Relaxed surfaces of UMn (Fd-3m)

Miller indices refer to the conventional cell with roughly a = 6.2 Å. A slab's termination, or an adsorbate's site, needn't be the most stable one. Unless it was free, the lattice is the bulk crystal's, which may come from another functional.

A (110) slab (10 Mn and 10 U atoms, net moment 9.4 μB), relaxed in PBEsol:
20
Lattice="4.4032 0 0 0 6.2271 0 0 0 24.2265" pbc="T T F"
U 3.302 0.777 7.707
U 1.101 5.45 7.707
Mn 1.101 2.3 7.894
Mn 3.302 3.927 7.894
U 3.302 2.334 9.887
U 1.101 3.893 9.887
Mn 1.101 0.709 9.953
Mn 3.302 5.518 9.953
U 3.302 0.786 12.113
Mn 1.101 2.343 12.113
Mn 3.302 3.884 12.113
U 1.101 5.441 12.113
Mn 1.101 0.709 14.273
U 3.302 2.334 14.339
U 1.101 3.893 14.339
Mn 3.302 5.518 14.273
Mn 1.101 2.3 16.333
Mn 3.302 3.927 16.333
U 3.302 0.777 16.52
U 1.101 5.45 16.52

A (331) slab (16 Mn and 16 U atoms, net moment 7.4 μB), relaxed in PBEsol:
32
Lattice="4.4032 0 0 2.2016 9.5966 0 0 0 26.4916" pbc="T T F"
Mn 3.302 1.667 8.078
U 1.101 0.725 8.251
U 5.504 8.665 8.462
Mn 3.302 7.22 9.249
U 3.302 4.381 9.34
Mn 5.504 5.523 9.305
U 1.101 2.854 9.868
Mn 3.302 9.464 10.288
Mn 3.302 1.146 10.502
U 5.504 7.789 10.922
U 3.302 6.296 11.295
Mn 1.101 4.783 11.757
Mn 3.302 3.321 11.965
U 1.101 1.783 12.351
U 3.302 0.271 12.661
Mn 3.302 8.36 12.938
Mn 5.504 6.792 13.554
U 3.302 5.285 13.831
U 1.101 3.773 14.14
Mn 3.302 2.235 14.527
Mn 1.101 0.773 14.735
U 5.504 8.857 15.197
U 3.302 7.363 15.57
Mn 3.302 4.41 15.99
Mn 5.504 5.689 16.204
U 1.101 2.702 16.623
Mn 1.101 0.033 17.187
U 3.302 1.175 17.151
Mn 5.504 7.933 17.242
U 3.302 6.488 18.03
U 5.504 4.831 18.24
Mn 3.302 3.889 18.414

A (111) slab (6 Mn and 6 U atoms, net moment 4.1 μB), relaxed in PBEsol:
12
Lattice="4.4032 0 0 -2.2016 3.8133 0 0 0 25.3069" pbc="T T F"
U 2.202 2.542 7.815
Mn 0 1.271 8.979
Mn 2.202 0 9.332
U 2.202 2.542 10.375
U 0 1.271 11.287
Mn 2.202 0 12.189
Mn 2.202 2.542 13.118
U 0 1.271 14.02
U 2.202 0 14.931
Mn 2.202 2.542 15.975
Mn 0 1.271 16.328
U 2.202 0 17.492

A (311) slab (24 Mn and 24 U atoms, net moment 7.1 μB), relaxed in PBEsol with the first 18 atoms held:
48
Lattice="7.6266 0 0 2.5422 8.4316 0 0 0 26.6853" pbc="T T F"
U 1.907 2.874 11.465
U 3.178 7.09 11.465
Mn 6.991 3.641 11.934
Mn 8.262 7.857 11.934
Mn 3.178 0.192 12.404
Mn 4.449 4.407 12.404
U 0.636 0.958 12.873
U 1.907 5.174 12.873
U 5.72 1.725 13.343
U 6.991 5.94 13.343
Mn 3.178 2.491 13.812
Mn 4.449 6.707 13.812
Mn 8.262 3.258 14.281
Mn 9.533 7.473 14.281
U 5.72 4.024 14.751
U 6.991 8.24 14.751
U 1.907 0.575 15.22
U 3.178 4.791 15.22
U 0.785 0.142 8.191
Mn 5.983 1.275 8.418
Mn 2.537 2.558 8.58
Mn 4.339 6.896 8.737
Mn 6.616 5.407 8.941
U 4.235 0.313 8.969
U 8.323 3.191 8.998
U 5.118 3.989 8.987
U 8.995 7.066 9.191
Mn 3.353 4.67 9.848
Mn 2.141 0.614 10.246
Mn 7.1 1.254 10.681
Mn 8.56 5.521 10.666
U 4.463 2.156 11.024
U 5.761 6.402 11.015
Mn 6.846 1.25 15.691
Mn 8.345 5.71 15.673
Mn 5.782 6.207 15.936
Mn 4.184 1.924 16.144
U 3.191 7.089 16.519
U 7.421 3.668 16.878
U 8.38 8.134 17.116
U 2.416 2.65 17.644
Mn 0.964 1.165 17.752
Mn 4.724 4.691 17.805
Mn 2.202 4.755 17.754
Mn 5.724 8.19 17.81
U 5.785 2.187 18.157
U 7.344 5.892 18.227
U 4.705 6.611 18.693

A (210) slab (16 Mn and 16 U atoms, net moment 10.1 μB), relaxed in PBEsol:
32
Lattice="6.2271 0 0 -3.1136 6.9621 0 0 0 25.8632" pbc="T T F"
U 3.895 0.614 7.926
Mn -2.332 6.903 7.954
U -0.862 5.533 8.253
Mn 1.96 4.898 8.404
U 0.976 3.156 8.755
Mn 3.934 3.149 9.182
Mn 2.304 1.075 9.869
U 5.528 1.129 9.886
U -2.392 5.894 10.509
Mn 0.776 5.988 10.488
Mn -0.692 3.826 11.159
U 2.276 3.826 11.154
U 3.868 1.778 11.889
Mn 0.755 1.703 11.987
U -0.779 6.608 12.571
Mn 2.306 6.599 12.624
Mn 3.921 4.54 13.239
U 0.779 4.531 13.292
Mn 2.359 2.474 13.876
U -0.754 2.399 13.974
U 0.838 0.351 14.709
Mn 3.806 0.351 14.705
Mn -0.776 5.151 15.375
U 2.392 5.245 15.354
U 3.813 3.049 15.977
Mn 0.81 3.102 15.994
Mn 5.407 1.028 16.681
U 2.138 1.021 17.108
Mn -1.96 6.242 17.459
U 0.862 5.606 17.61
U -0.781 3.563 17.937
Mn 2.332 4.236 17.909

A (221) slab (20 Mn and 20 U atoms, net moment 12.9 μB), relaxed in PBEsol:
40
Lattice="4.4032 0 0 0 13.2097 0 0 0 25.2796" pbc="T T F"
Mn 3.302 1.768 8.034
U 1.101 9.173 8.008
U 1.101 0.794 8.302
Mn 3.302 7.481 8.698
U 3.302 12.463 8.683
Mn 1.101 5.897 8.86
U 3.302 4.428 9.112
Mn 1.101 10.871 9.13
U 1.101 2.998 9.817
Mn 3.302 9.69 9.94
U 1.101 8.095 10.381
Mn 3.302 1.457 10.499
U 3.302 6.598 10.739
Mn 1.101 13.142 10.687
U 3.302 11.721 11.268
Mn 1.101 5.081 11.378
Mn 3.302 3.689 11.849
U 1.101 10.286 11.954
U 1.101 2.214 12.417
Mn 3.302 8.787 12.435
Mn 1.101 7.358 12.844
U 3.302 0.722 12.863
U 3.302 5.859 13.326
Mn 1.101 12.456 13.431
Mn 3.302 11.064 13.902
U 1.101 4.424 14.011
U 1.101 9.547 14.541
Mn 3.302 3.004 14.593
Mn 1.101 1.479 14.781
U 3.302 8.05 14.898
Mn 1.101 6.456 15.339
U 3.302 13.147 15.462
Mn 3.302 5.274 16.15
U 1.101 11.717 16.167
Mn 3.302 10.248 16.419
U 1.101 3.682 16.597
Mn 1.101 8.664 16.581
U 3.302 2.142 16.977
Mn 1.101 1.167 17.245
U 3.302 6.972 17.271

A (211) slab (18 Mn and 18 U atoms, net moment 11 μB), relaxed in PBEsol:
36
Lattice="4.4032 0 0 0 10.7857 0 0 0 25.5888" pbc="T T F"
U 3.302 0.601 7.824
U 3.302 3.416 7.75
Mn 3.302 5.429 7.8
Mn 3.302 8.366 8.044
U 1.101 7.688 8.748
Mn 1.101 2.001 8.861
U 1.101 10.45 8.994
Mn 1.101 4.928 9.129
U 3.302 6.803 10.204
Mn 3.302 1.487 10.341
Mn 3.302 9.554 10.322
U 3.302 4.084 10.353
U 1.101 3.134 11.533
Mn 1.101 8.549 11.467
U 1.101 0.46 11.579
Mn 1.101 5.909 11.601
Mn 3.302 4.933 12.696
U 3.302 7.64 12.754
U 3.302 10.336 12.834
Mn 3.302 2.257 12.892
Mn 1.101 1.281 13.987
U 1.101 6.731 14.009
U 1.101 4.056 14.056
Mn 1.101 9.427 14.122
U 3.302 3.106 15.235
Mn 3.302 5.703 15.248
Mn 3.302 8.423 15.267
U 3.302 0.388 15.385
Mn 1.101 2.262 16.46
U 1.101 7.526 16.594
Mn 1.101 5.19 16.728
U 1.101 10.288 16.841
Mn 3.302 9.61 17.545
Mn 3.302 1.762 17.789
U 3.302 3.775 17.838
U 3.302 6.59 17.765

A (211) slab (36 Mn and 36 U atoms, net moment 13.2 μB), relaxed in PBEsol:
72
Lattice="8.8065 0 0 0 10.7857 0 0 0 26.8599" pbc="T T F"
U 7.775 3.421 7.844
U 7.836 0.272 7.883
Mn 7.45 9.102 8.012
Mn 7.532 5.416 8.081
Mn 0.569 2.306 8.628
U 3.245 3.756 8.907
Mn 5.64 1.662 8.968
U 1.295 10.455 9.031
U 5.033 10.461 8.999
Mn 5.127 4.613 9.072
Mn 1.419 4.734 9.092
U 5.396 7.464 9.085
U 1.293 7.72 9.074
Mn 3.465 9.39 10.129
Mn 3.204 1.537 10.349
U 3.308 6.486 10.274
U 7.787 6.836 10.295
Mn 7.869 1.367 10.438
Mn 7.683 9.398 10.411
U 7.714 4.072 10.475
U 5.293 3.205 11.404
U 1.289 3.246 11.453
Mn 5.634 5.892 11.48
Mn 0.942 5.993 11.508
Mn 5.478 8.53 11.544
Mn 1.181 8.687 11.483
U 5.492 0.499 11.597
U 1.078 0.551 11.587
Mn 3.284 5.009 12.716
U 3.283 7.641 12.746
U 7.729 7.68 12.849
U 3.297 10.338 12.842
Mn 7.683 2.299 12.866
Mn 7.724 4.967 12.861
U 7.699 10.383 12.865
Mn 3.319 2.323 12.991
Mn 1.084 1.273 13.869
Mn 5.527 1.296 13.994
U 1.107 4.043 14.018
U 5.51 3.998 13.995
U 5.481 6.701 14.011
Mn 5.485 9.414 13.999
U 1.12 6.74 14.114
Mn 1.119 9.372 14.144
U 3.325 3.044 15.272
U 7.718 3.096 15.263
Mn 7.732 5.851 15.316
U 3.114 0.349 15.407
Mn 3.222 5.694 15.377
Mn 3.461 8.388 15.352
Mn 7.576 8.489 15.379
U 7.917 0.39 15.455
Mn 5.34 2.229 16.422
Mn 5.526 4.983 16.449
U 5.496 10.309 16.385
Mn 1.199 2.058 16.511
U 5.423 7.545 16.565
U 1.095 7.895 16.586
Mn 0.939 4.991 16.731
U 3.108 3.926 17.828
U 3.11 6.661 17.786
U 7.813 6.917 17.775
Mn 2.984 9.647 17.768
Mn 8.082 9.768 17.788
Mn 7.57 1.934 17.892
U 8.177 3.92 17.861
U 1.158 10.625 17.953
Mn 3.834 1.289 18.232
Mn 5.759 5.279 18.848
Mn 5.677 8.965 18.779
U 5.434 0.174 19.016
U 5.374 3.323 18.977
